Relaxed structures from a DFT study of B on Si's site next to Pt on Si's site in Si (Fd-3m)

They can include metastable forms, forms that only their symmetry keeps from distorting, and reference structures, such as a clean host or a free molecule. Many lattices were held, and may come from another functional. Learned potentials proposed many of the starting structures, and made any amorphous part.

A supercell with the defect (1 B, 1 Pt and 214 Si atoms, net moment 1 μB), relaxed in HSE06:
216
Lattice="16.3327 0 0 0 0 16.3327 0 -16.3327 0" pbc="T T T"
Si 0.532 -15.793 0.554
Si 0.661 -4.707 0.642
Si 3.358 -2.02 0.647
Si 14.395 -1.898 0.577
Si 6.122 -15.652 0.679
Si 11.573 -15.65 0.688
Si 3.367 -12.969 0.672
Si 8.843 -12.928 0.68
Si 14.288 -12.94 0.683
Si 0.677 -10.212 0.677
Si 6.11 -10.216 0.676
Si 11.57 -10.207 0.68
Si 3.393 -7.475 0.673
Si 8.851 -7.477 0.676
Si 14.292 -7.48 0.679
Si 6.117 -4.757 0.673
Si 11.597 -4.735 0.677
Si 8.848 -2.039 0.679
Si 4.753 -14.296 2.038
Si 10.204 -14.289 2.042
Si 15.651 -14.328 2.009
Si 2.035 -11.58 2.035
Si 7.479 -11.568 2.041
Si 12.929 -11.569 2.041
Si 4.754 -8.844 2.036
Si 10.207 -8.845 2.041
Si 15.652 -8.844 2.037
Si 2.036 -6.092 2.012
Si 7.481 -6.122 2.038
Si 12.933 -6.116 2.039
Si 4.735 -3.401 2.015
Si 10.212 -3.398 2.04
Si 15.633 -3.344 1.999
Si 1.982 -0.668 1.999
Si 7.483 -0.68 2.038
Si 12.944 -0.681 2.028
Si 3.371 -15.657 3.374
Si 8.844 -15.652 3.403
Si 14.285 -15.65 3.399
Si 0.674 -12.953 3.381
Si 6.117 -12.932 3.4
Si 11.567 -12.93 3.404
Si 3.395 -10.212 3.394
Si 8.844 -10.208 3.402
Si 14.291 -10.206 3.401
Si 0.676 -7.467 3.383
Si 6.122 -7.488 3.397
Si 11.569 -7.48 3.4
Si 3.395 -4.759 3.395
Si 8.847 -4.761 3.397
Si 14.295 -4.735 3.375
Si 0.677 -2.043 3.395
Si 6.107 -2.037 3.385
Si 11.577 -2.039 3.395
Si 15.649 -6.108 4.747
Si 4.743 -0.678 4.745
Si 2.036 -14.294 4.758
Si 7.48 -14.292 4.763
Si 12.929 -14.29 4.767
Si 4.758 -11.569 4.761
Si 10.206 -11.569 4.765
Si 15.651 -11.58 4.753
Si 2.037 -8.842 4.75
Si 7.484 -8.847 4.763
Si 12.93 -8.843 4.764
Si 4.76 -6.125 4.756
Si 10.208 -6.121 4.765
Si 2.036 -3.4 4.76
Si 7.479 -3.4 4.752
Si 12.932 -3.399 4.759
Si 10.211 -0.678 4.76
Si 15.65 -0.679 4.757
Si 0.677 -15.654 6.122
Si 6.115 -15.655 6.118
Si 11.569 -15.652 6.127
Si 3.398 -12.934 6.122
Si 8.845 -12.932 6.126
Si 14.291 -12.93 6.128
Si 0.679 -10.211 6.122
Si 6.123 -10.211 6.123
Si 11.569 -10.208 6.127
Si 3.401 -7.49 6.118
Si 8.847 -7.486 6.124
Si 14.295 -7.478 6.121
Si 0.679 -4.763 6.121
Si 6.125 -4.765 6.119
Si 11.574 -4.76 6.125
Si 3.399 -2.042 6.121
Si 8.849 -2.041 6.124
Si 14.292 -2.04 6.122
Si 4.759 -14.293 7.486
Si 10.208 -14.292 7.49
Si 15.653 -14.293 7.488
Si 2.039 -11.579 7.492
Si 7.485 -11.571 7.487
Si 12.931 -11.568 7.494
Si 4.763 -8.85 7.483
Si 10.209 -8.846 7.488
Si 15.652 -8.844 7.494
Si 2.041 -6.128 7.479
Si 7.488 -6.124 7.485
Si 12.933 -6.121 7.49
Si 4.766 -3.401 7.479
Si 10.218 -3.401 7.493
Si 15.652 -3.4 7.483
Si 2.039 -0.681 7.484
Si 7.484 -0.678 7.488
Si 12.933 -0.681 7.488
Si 14.292 -15.652 8.849
Si 6.124 -12.935 8.847
Si 3.402 -10.213 8.846
Si 8.848 -10.21 8.848
Si 6.127 -7.49 8.844
Si 11.575 -7.487 8.849
Si 3.409 -4.771 8.835
Si 8.854 -4.765 8.848
Si 0.681 -2.042 8.846
Si 3.398 -15.657 8.851
Si 8.854 -15.656 8.858
Si 0.679 -12.948 8.865
Si 11.571 -12.934 8.856
Si 14.296 -10.215 8.862
Si 0.685 -7.476 8.859
Si 14.297 -4.757 8.854
Si 6.123 -2.046 8.85
Si 11.586 -2.038 8.865
Si 2.042 -14.319 10.234
Si 7.484 -14.293 10.212
Si 12.935 -14.296 10.219
Si 4.761 -11.576 10.209
Si 10.209 -11.568 10.213
Si 15.651 -11.591 10.231
Si 2.04 -8.853 10.209
Si 7.489 -8.849 10.209
Si 12.935 -8.844 10.216
Si 4.767 -6.129 10.205
Si 10.216 -6.125 10.211
Si 15.655 -6.103 10.229
Si 2.05 -3.408 10.194
Si 7.492 -3.403 10.207
Si 12.956 -3.401 10.235
Si 4.759 -0.679 10.212
Si 10.226 -0.679 10.228
Si 15.655 -0.68 10.209
Si 0.672 -15.696 11.614
Si 6.121 -15.658 11.574
Si 11.598 -15.658 11.601
Si 14.301 -12.969 11.605
Si 3.397 -12.939 11.574
Si 8.85 -12.935 11.574
Si 0.68 -10.214 11.574
Si 6.125 -10.213 11.569
Si 11.578 -10.212 11.577
Si 3.407 -7.493 11.566
Si 8.855 -7.489 11.571
Si 14.298 -7.476 11.579
Si 6.135 -4.771 11.564
Si 11.577 -4.758 11.576
Si 0.7 -4.73 11.597
Si 3.399 -2.063 11.572
Si 8.851 -2.042 11.572
Si 14.325 -2.02 11.612
Si 4.737 -14.319 12.93
Si 10.215 -14.294 12.937
Si 2.036 -11.579 12.935
Si 7.48 -11.58 12.933
Si 12.937 -11.582 12.937
Si 4.763 -8.853 12.933
Si 10.221 -8.842 12.934
Si 15.653 -8.849 12.934
Si 2.045 -6.128 12.927
Si 7.492 -6.128 12.931
Si 12.959 -6.092 12.936
Si 4.776 -3.409 12.921
Si 10.211 -3.401 12.935
Si 7.488 -0.682 12.933
Si 15.641 -14.355 12.991
Si 15.762 -3.311 13.008
Si 1.984 -0.806 12.987
Si 12.973 -0.67 12.989
Si 3.357 -15.696 14.3
Si 8.849 -15.654 14.294
Si 11.591 -12.953 14.299
Si 0.678 -12.95 14.293
Si 6.107 -12.948 14.294
Si 3.397 -10.214 14.292
Si 8.851 -10.211 14.293
Si 14.294 -10.213 14.294
Si 0.679 -7.483 14.292
Si 6.114 -7.476 14.288
Si 11.588 -7.467 14.296
Si 8.85 -4.763 14.292
Si 3.375 -4.73 14.272
Si 14.33 -4.707 14.311
Si 6.125 -2.043 14.29
Si 11.575 -2.043 14.294
Si 14.418 -15.794 14.439
Pt 0.448 -1.787 14.524
Si 1.962 -3.31 15.542
Si 4.743 -6.103 15.648
Si 4.762 -0.681 15.649
Si 1.98 -14.354 15.664
Si 7.484 -14.294 15.652
Si 12.963 -14.329 15.654
Si 4.74 -11.592 15.654
Si 10.218 -11.579 15.654
Si 15.652 -11.581 15.653
Si 2.037 -8.848 15.651
Si 7.479 -8.845 15.653
Si 12.935 -8.845 15.652
Si 10.225 -6.107 15.655
Si 15.653 -6.116 15.651
Si 7.488 -3.401 15.65
Si 12.973 -3.344 15.672
Si 10.213 -0.679 15.655
B 15.516 -0.586 15.789
